Relaxed structures: amorphous Zr34Hf33Y33 oxide

A learned potential made each cell by melting and quenching, and DFT then relaxed it at 0 K.

A cell of the glass, with its volume free (Hf12O66Y12Zr12), relaxed in r2SCAN+rVV10:
102
Lattice="11.0462 0 0 0 11.0462 0 0 0 11.0462" pbc="T T T"
Y 4.361 5.033 0.011
Hf 0.041 0.785 0.175
Y 9.874 4.172 0.381
O 4.585 2.858 0.498
O 8.018 2.878 0.522
O 8.252 5.719 0.52
O 4.343 8.618 0.556
O 9.19 0.157 0.732
O 9.381 8.23 0.925
O 6.492 0.88 1.226
Zr 3.339 1.419 1.17
Zr 5.452 9.979 1.415
O 1.683 8.088 1.543
O 1.423 0.413 1.676
O 10.483 2.196 1.737
O 3.334 5.244 1.852
Hf 8.254 1.461 1.956
Zr 8.502 6.966 2.073
O 10.18 5.69 2.28
Y 1.413 6.061 2.481
O 6.719 8.714 2.477
O 3.979 10.952 2.61
O 2.804 2.334 2.905
Y 1.719 9.666 3.103
Hf 0.813 1.847 3.315
O 8.256 2.97 3.353
O 5.379 2.238 3.544
O 0.804 3.938 3.557
Y 4.023 4.159 3.593
O 9.136 8.68 3.644
O 8.075 0.35 3.736
O 10.911 11.043 3.802
O 0.757 7.767 4.093
Y 9.678 4.37 4.162
O 8.476 6.3 4.206
Hf 7.395 9.526 4.21
O 5.988 4.625 4.39
Hf 4.215 0.969 4.462
O 2.555 5.698 4.491
O 2.165 0.538 4.642
O 3.283 8.896 4.666
O 5.593 10.445 4.785
Zr 6.925 2.86 4.868
Hf 10.006 7.482 4.949
O 10.761 2.324 5.095
Hf 9.624 0.509 5.263
O 3.289 2.896 5.488
Zr 2.214 7.402 5.592
O 10.771 5.703 5.662
O 6.684 8.106 5.656
Y 1.386 4.116 5.757
O 8.138 4.138 5.992
Y 6.702 5.839 6.023
O 8.307 10.081 6.047
O 5.589 1.781 6.116
Zr 4.803 9.129 6.165
O 8.282 1.686 6.26
O 4.126 7.245 6.43
Hf 1.761 0.098 6.575
O 1.383 9.119 6.58
O 9.979 8.129 6.845
O 3.824 10.875 6.789
O 10.793 0.173 6.906
O 5.038 4.546 6.983
O 1.948 6.008 7.171
Hf 4.217 2.767 7.333
Y 6.874 0.511 7.472
Zr 7.912 8.423 7.539
O 8.281 6.383 7.575
O 0.302 3.825 7.74
O 2.383 1.776 7.778
O 6.132 9.488 7.857
Y 9.269 2.855 7.97
Zr 3.86 5.915 7.998
Y 10.612 6.029 7.989
Hf 10.996 9.458 8.249
O 5.816 6.722 8.345
O 8.978 9.881 8.608
O 1.651 10.509 8.676
O 5.08 1.502 8.754
O 3.287 4.017 8.854
O 7.729 1.688 9.039
Zr 3.496 0.147 9.117
O 0.44 7.701 9.111
O 3.831 9.203 9.072
Hf 1.411 3.18 9.349
O 9.192 4.688 9.293
O 7.794 7.877 9.586
Hf 7.417 5.794 9.652
O 10.63 2.198 9.836
O 6.211 4.149 9.788
O 3.424 6.637 9.823
Zr 5.508 8.232 9.888
O 10.895 10.039 10.325
O 2.086 1.57 10.512
Zr 6.39 2.257 10.526
Y 2.175 8.3 10.508
O 0.93 4.529 10.687
Zr 8.748 9.515 10.659
O 6.664 9.755 10.786
O 4.245 0.087 10.983
O 5.935 6.551 10.966

A cell of the glass, with its volume free (Hf12O66Y12Zr12), relaxed in r2SCAN+rVV10:
102
Lattice="11.0484 0 0 0 11.0484 0 0 0 11.0484" pbc="T T T"
Y 10.105 8.605 0.259
O 3.581 9.252 0.35
O 6.464 9.331 0.461
O 4.245 4.61 0.638
Hf 7.552 3.76 0.695
O 8.266 1.723 0.913
Zr 5.078 7.79 0.973
Zr 2.404 5.225 1.11
O 0.472 10.17 1.205
O 5.285 0.658 1.476
Zr 7.375 11.013 1.513
Hf 4.479 2.759 1.616
O 3.384 6.998 1.899
Y 2.024 8.795 2.04
O 2.518 3.058 2.118
O 8.675 4.622 2.212
O 8.654 9.518 2.236
Y 1.146 0.942 2.29
O 6.229 3.738 2.312
O 10.864 7.759 2.388
O 0.966 5.259 2.479
O 5.991 6.682 2.462
O 2.862 10.836 2.602
O 4.856 8.946 2.788
Zr 10.159 5.794 2.946
O 6.772 10.947 3.442
Zr 7.072 5.189 3.479
O 8.525 6.833 3.619
Y 6.958 8.45 3.638
Hf 4.628 10.856 3.582
O 4.59 1.979 3.667
O 3.648 5.058 3.707
Hf 10.064 8.992 3.811
Zr 4.133 6.883 3.92
O 0.74 2.008 4.137
Y 1.726 3.967 4.12
O 0.149 10.548 4.101
O 2.367 8.129 4.155
O 10.484 4.791 4.623
O 6.119 6.545 4.986
O 7.469 4.043 5.106
O 8.502 9.16 5.107
O 5.609 9.459 5.187
O 8.981 1.131 5.297
O 3.827 0.284 5.423
O 10.797 7.913 5.423
Zr 11.025 0.949 5.657
Hf 4.442 2.352 5.665
Y 7.265 10.871 5.752
O 1.509 5.626 5.855
O 2.715 3.285 5.998
O 3.705 7.007 5.977
Zr 1.704 7.682 6.019
O 5.003 4.204 6.22
O 6.422 1.82 6.391
Hf 8.409 2.679 6.444
O 10.466 2.747 6.57
Hf 10.784 4.79 6.668
Zr 6.72 5.234 6.72
Y 5.592 8.064 6.902
Zr 3.261 5.099 7.088
O 1.452 0.848 7.192
O 8.773 4.568 7.209
Y 9.306 8.361 7.157
O 10.202 10.466 7.241
O 1.843 9.317 7.28
Hf 3.301 10.828 7.298
O 7.564 6.964 7.358
O 7.28 9.662 7.599
O 4.059 1.593 7.727
O 5.072 6.11 7.904
O 10.425 6.409 7.935
O 1.09 4.274 8.099
O 2.2 6.695 8.172
O 4.433 9.377 8.164
O 8.198 1.749 8.336
O 6.688 4.279 8.555
Hf 0.555 10.629 8.63
Y 5.919 2.193 8.695
O 3.778 4.019 8.839
Y 2.113 2.571 9.192
Y 8.546 5.837 9.317
Y 2.793 8.363 9.441
O 2.598 10.882 9.378
Zr 0.748 5.877 9.559
O 8.487 8.152 9.62
O 0.395 8.886 9.554
Hf 7.26 9.706 9.587
O 0.08 1.307 9.694
O 5.843 0.233 9.753
Zr 5.206 5.13 9.835
Hf 9.224 1.7 10.032
O 4.623 7.081 10.234
O 9.022 3.664 10.293
O 8.694 10.729 10.484
O 1.447 4.263 10.64
O 10.186 6.359 10.735
Hf 4.187 0.042 10.845
O 5.931 2.981 10.793
O 6.982 5.559 10.918
O 3.381 1.826 11.015
O 1.83 6.902 10.955

A cell of the glass, with its volume free (Hf12O66Y12Zr12), relaxed in r2SCAN+rVV10:
102
Lattice="10.9672 0 0 0 10.9672 0 0 0 10.9672" pbc="T T T"
O 8.74 7.722 0.097
O 3.174 9.605 0.096
Hf 7.184 9.202 0.247
O 2.428 1.26 0.304
O 6.974 5.199 0.446
Y 4.5 0.52 0.536
O 6.833 1.24 0.468
O 8.931 2.715 0.488
Zr 5.126 6.27 0.686
O 0.594 6.574 0.735
O 4.598 2.728 0.943
Zr 2.678 3.178 1.146
Zr 1.927 8.208 1.068
O 0.495 2.822 1.393
O 8.427 10.286 1.443
O 9.746 4.942 1.511
Zr 8.182 6.267 1.649
O 6.575 7.672 1.682
Y 0.945 0.643 1.849
O 5.872 10.133 1.811
O 3.925 7.528 1.987
O 0.592 9.448 2.25
O 4.786 5.15 2.348
Hf 7.154 0.791 2.423
Hf 9.649 3.038 2.405
O 2.121 4.655 2.578
Zr 0.269 5.769 2.784
O 3.256 10.127 2.9
O 10.01 1.1 3.024
O 1.644 7.291 2.982
O 2.525 1.906 3.067
O 9.589 7.064 3.139
Zr 5.118 8.767 3.14
Y 9.5 9.276 3.081
O 7.81 2.585 3.164
O 5.436 1.49 3.288
O 7.462 5.453 3.37
Zr 3.337 6.066 3.577
Y 5.934 3.781 3.688
O 10.654 4.063 3.806
O 7.955 10.738 4.079
Hf 3.782 0.675 4.221
O 6.616 7.997 4.321
Y 1.612 9.051 4.366
Y 1.727 3.375 4.711
O 3.752 7.79 4.671
O 5.285 10.157 4.775
O 4.22 4.828 4.907
O 1.512 5.677 4.894
O 10.635 10.098 4.872
Hf 9.604 0.882 5.047
Zr 8.013 6.431 5.126
O 0.48 1.638 5.406
O 8.817 8.356 5.453
O 2.742 10.455 5.54
O 3.5 2.156 5.643
Hf 7.144 9.569 5.603
O 6.844 4.32 5.686
O 9.558 5.731 6.2
O 0.772 8.024 6.276
O 9.198 2.355 6.437
Y 4.016 9.037 6.493
Zr 0.483 5.949 6.635
O 8.565 10.694 6.582
Y 5.173 5.492 6.774
O 6.887 6.875 6.798
O 5.962 1.717 6.947
O 0.956 3.925 6.893
Zr 10.189 9.262 6.903
Hf 7.461 3.029 7.149
O 6.009 9.687 7.325
Zr 0.296 2.065 7.412
Hf 3.892 2.218 7.606
O 0.082 10.85 7.808
O 3.749 4.164 7.859
O 3.985 7.053 8.004
O 2.13 1.635 8.242
O 9.54 7.968 8.329
O 6.76 4.482 8.401
O 3.257 9.794 8.369
Zr 6.461 0.258 8.611
O 1.063 6.232 8.676
O 7.668 1.934 8.94
Y 7.698 6.5 8.88
O 10.284 2.304 9.163
O 4.9 1.509 9.302
Hf 2.935 5.465 9.262
O 9.504 5.525 9.601
Hf 4.197 8.567 9.587
Y 1.571 10.797 9.564
O 8.049 10.328 9.652
Hf 10.589 7.264 9.945
O 6.035 7.574 10.069
O 5.575 10.041 10.106
O 4.61 4.879 10.297
O 0.875 8.765 10.291
Hf 9.072 1.045 10.353
O 1.961 4.15 10.437
Y 6.28 3.262 10.457
Y 10.679 3.969 10.518
O 3.258 7.019 10.608
O 10.788 0.304 10.941

A cell of the glass, with its volume free (Hf11O66Y12Zr13), relaxed in r2SCAN+rVV10:
102
Lattice="10.9898 0 0 0 10.9898 0 0 0 10.9898" pbc="T T T"
Hf 1.737 8.33 0.081
Y 3.991 3.125 0.182
O 1.923 10.347 0.241
Zr 7.218 5.543 0.449
O 1.656 6.205 0.658
O 6.334 7.432 0.654
O 8.526 10.755 0.697
Hf 10.884 3.175 0.826
O 3.524 7.85 0.944
O 0.766 1.414 1.053
O 5.539 4.654 1.233
Y 10.257 6.465 1.299
O 6.578 1.553 1.503
O 0.634 8.222 1.723
O 4.077 10.663 1.688
O 9.324 2.466 2.01
Hf 5.223 8.666 1.964
O 3.483 2.126 2.08
O 8.383 5.422 2.06
Zr 2.133 0.489 2.209
O 0.071 4.565 2.231
Hf 8.315 0.811 2.353
Zr 2.406 6.785 2.669
O 9.142 7.808 2.666
O 3.264 5.023 2.876
O 6.427 9.983 2.943
Zr 5.248 1.056 2.973
O 6.095 7.093 3.297
Zr 5.449 4.928 3.36
O 1.71 9.928 3.41
O 3.839 8.038 3.467
O 9.306 10.681 3.627
Y 9.493 3.97 3.7
Y 10.717 8.962 3.708
O 1.434 1.458 4.025
O 5.151 3.015 3.954
Zr 8.08 6.797 4.048
O 1.028 6.933 4.127
O 7.06 1.094 4.151
Y 2.801 3.18 4.198
O 7.287 4.639 4.238
O 3.88 0.533 4.364
Hf 7.615 10.11 4.745
O 9.603 5.81 4.933
O 0.697 3.9 5.093
O 4.522 5.671 5.067
O 8.913 8.574 5.136
O 9.158 2.569 5.299
Hf 4.887 7.71 5.28
Zr 2.404 10.564 5.267
Y 7.011 2.813 5.7
O 6.873 7.086 5.738
O 0.259 10.304 5.725
Y 0.084 1.77 5.84
Zr 0.463 5.766 5.79
O 5.937 9.515 5.784
O 3.189 8.863 5.992
O 3.42 3.249 6.321
O 2.314 6.05 6.508
O 8.236 10.758 6.553
O 2.274 0.833 6.912
O 5.685 1.506 7.013
O 6.088 4.649 7.034
O 0.022 7.635 7.006
Zr 9.877 9.499 7.029
Hf 3.995 5.059 7.08
O 4.764 7.047 7.29
Zr 6.3 10.489 7.646
Hf 6.912 6.737 7.652
Y 2.215 7.893 7.681
Hf 3.832 1.773 7.82
O 0.016 2.324 7.951
O 7.918 2.724 8.03
O 0.151 5.126 8.017
O 8.609 8.099 8.033
O 8.507 5.421 8.104
O 4.506 10.829 8.484
Zr 9.635 3.596 8.706
O 4.175 3.717 8.715
O 6.286 8.48 8.661
O 10.81 10.139 8.659
Hf 6.351 3.75 8.849
Zr 9.904 6.755 8.753
O 3.104 6.104 9.022
O 7.532 10.814 9.151
O 6.149 5.749 9.474
O 3.086 8.895 9.497
Y 0.69 0.886 9.627
O 0.704 7.38 9.612
O 2.984 1.398 9.792
Zr 1.476 5.262 9.839
Y 4.776 7.448 9.909
O 5.644 2.181 9.973
O 9.898 2.186 10.237
O 7.793 3.886 10.353
O 10.417 4.827 10.434
Hf 3.857 10.591 10.405
Y 7.7 1.507 10.469
Y 7.692 9.057 10.469
O 8.856 7.046 10.588
O 1.79 3.574 10.802
O 5.513 9.59 10.967

A cell of the glass, with its volume free (Hf12O66Y12Zr12), relaxed in r2SCAN+rVV10:
102
Lattice="10.9052 0 0 0 10.9052 0 0 0 10.9052" pbc="T T T"
O 6.306 10.785 0.449
Hf 9.206 5.973 0.49
O 9.359 10.278 0.673
Y 10.829 2.894 0.859
Zr 8.047 0.851 0.983
Y 5.872 4.681 1.077
O 3.369 8.25 1.304
Zr 2.66 0.441 1.39
O 4.354 2.421 1.377
O 3.759 5.449 1.466
Y 10.85 8.704 1.51
Y 5.529 8.899 1.512
O 0.906 4.694 1.666
O 6.381 6.687 1.983
O 9.169 7.275 2.015
O 9.477 1.825 2.185
Zr 2.729 3.842 2.185
O 9.231 4.572 2.233
O 1.367 10.244 2.233
O 1.624 2.023 2.254
O 4.23 0.06 2.743
O 6.606 3.512 2.699
O 7.301 9.189 2.781
O 7.143 0.962 2.931
Y 3.039 7.053 3.159
O 0.843 7.415 3.188
Hf 5.279 1.973 3.397
Hf 0.063 5.405 3.418
Zr 7.649 7.262 3.459
O 9.978 9.831 3.481
Hf 8.403 3.068 3.583
Y 0.299 0.82 3.688
O 2.182 5.084 3.747
O 4.813 8.396 3.823
O 3.642 3.046 3.907
Hf 8.18 10.467 4.136
O 10.879 3.598 4.305
O 9.389 6.435 4.487
O 9.157 1.4 4.583
Zr 3.887 10 4.643
O 1.867 10.047 4.931
O 6.578 2.686 4.976
O 6.36 6.213 5.026
Y 10.675 8.311 5.049
O 4.797 0.869 5.124
O 8.112 8.623 5.079
O 8.538 4.179 5.367
O 3.084 7.547 5.442
Y 2.003 3.57 5.453
O 1.003 1.502 5.698
O 0.634 6.032 5.662
O 7.42 10.882 6.065
Zr 6.655 4.481 6.176
Zr 5.003 7.434 6.16
O 10.082 10.317 6.18
O 4.848 9.478 6.362
O 3.163 5.156 6.525
Zr 9.674 5.565 6.497
Y 9.752 1.849 6.587
Zr 6.073 1.378 6.709
Hf 1.188 10.597 6.78
O 9.376 7.574 7.045
O 5.214 3.251 7.07
Hf 2.045 6.789 7.11
Zr 8.175 9.237 7.061
O 0.954 8.57 7.23
O 7.754 2.358 7.469
O 10.306 3.779 7.543
O 5.476 5.808 7.457
O 6.542 8.199 7.732
O 2.108 3.19 7.826
O 7.896 5.229 7.752
O 2.855 0.091 7.858
O 3.642 7.697 8.064
O 0.185 6.178 8.157
O 0.35 0.968 8.266
Hf 4.005 4.387 8.252
O 5.767 0.577 8.575
Y 4.56 9.609 8.612
O 9.251 9.724 8.707
Hf 0.774 4.381 8.971
O 2.419 5.618 9.005
Hf 10.358 7.886 9.034
Zr 6.618 6.594 9.143
Hf 2.283 1.578 9.201
Y 8.263 3.455 9.288
O 4.058 2.651 9.396
O 8.547 7.262 9.788
Hf 10.397 0.002 9.914
O 5.008 5.308 9.869
O 0.58 9.225 10.087
O 5.418 8 10.233
O 9.3 1.708 10.327
O 10.043 4.38 10.261
O 3.604 0.177 10.438
Zr 5.295 1.445 10.449
O 1.643 3.259 10.378
Y 3.486 6.853 10.54
O 7.477 5.174 10.563
O 1.121 0.887 10.808
O 10.88 6.928 10.84
O 6.919 2.52 10.902

A cell of the glass, with its volume free (Hf12O66Y12Zr12), relaxed in r2SCAN+rVV10:
102
Lattice="10.9489 0 0 0 10.9489 0 0 0 10.9489" pbc="T T T"
O 8.293 7.975 0.247
O 5.563 10.827 0.369
O 0.311 7.543 0.458
O 5.737 8.287 0.69
O 5.815 5.704 0.76
Hf 3.978 9.574 0.782
Y 9.27 1.45 0.951
Zr 1.796 0.756 1.127
Hf 2.691 3.959 1.114
O 1.797 9.535 1.105
O 7.342 2.501 1.309
O 8.294 5.362 1.343
Hf 9.965 8.942 1.345
O 8.311 10.325 1.39
O 0.852 5.064 1.474
Hf 7.116 6.98 1.821
Y 5.591 1.435 1.941
O 4.419 3.25 1.867
O 10.877 0.135 2.018
Y 1.938 7.186 1.957
O 3.547 0.242 2.122
O 1.583 2.575 2.229
O 9.794 2.92 2.464
O 3.732 8.47 2.519
O 9.001 7.528 2.615
O 3.205 5.31 2.724
O 0.33 8.541 2.998
Hf 0.291 3.949 3.169
Y 7.967 3.865 3.164
O 6.318 5.536 3.532
O 6.599 8.152 3.591
O 5.724 0.05 3.742
Hf 4.611 4.249 3.68
O 6.096 2.738 3.802
Zr 3.916 9.878 3.935
O 1.188 6.234 4.014
O 9.708 5.133 4.059
Zr 10.925 10.385 4.063
O 9.168 0.615 4.21
Zr 10.209 7.16 4.209
O 2.055 10.344 4.353
O 0.536 2.729 4.747
Y 7.612 9.972 4.68
O 9.569 9.059 4.818
O 3.756 2.826 4.942
Zr 5.854 6.99 5.062
O 4.058 8.13 5.205
Zr 5.41 1.549 5.327
O 8.409 3.131 5.292
O 4.349 5.514 5.41
Zr 2.487 6.692 5.473
Hf 9.875 1.844 5.703
O 4.249 10.793 5.88
O 0.124 0.195 5.974
O 1.142 8.106 6.057
O 9.582 6.841 6.152
O 6.911 0.386 6.349
Y 2.026 3.105 6.382
O 6.632 8.476 6.366
Y 8.964 4.771 6.545
O 6.943 5.913 6.562
Y 2.083 10.327 6.668
O 5.949 2.748 6.794
O 1.762 5.407 6.766
O 10.682 3.395 7.048
O 2.331 1.34 7.528
Zr 5.227 9.709 7.48
O 9.211 1.308 7.647
Zr 10.705 7.765 7.59
Y 5.371 4.62 7.721
Hf 7.091 1.663 8.12
Zr 7.6 7.33 8.051
O 9.031 8.946 8.051
O 3.457 9.249 8.06
O 3.33 3.742 8.159
O 0.631 9.665 8.266
O 8.194 3.515 8.387
O 4.099 6.365 8.381
O 5.467 0.41 8.528
O 9.352 6.343 8.639
Zr 2.298 5.409 8.827
Hf 9.877 10.695 8.799
O 1.16 7.19 8.943
Hf 10.189 2.992 9.005
O 6.299 8.613 9.06
Y 3.733 1.674 9.157
O 6.575 5.901 9.212
O 5.806 2.875 9.4
O 0.599 4.428 9.521
O 8.011 0.262 9.67
O 10.704 1.31 9.98
Hf 1.503 8.967 10.057
Zr 4.918 6.766 10.278
O 2.795 10.737 10.311
O 10.47 9.751 10.499
O 9.323 3.544 10.706
Y 7.157 4.112 10.665
O 3.265 5.353 10.678
O 3.231 7.962 10.706
Hf 7.141 9.687 10.776
O 2.602 2.311 10.889
Y 10.144 5.688 10.917
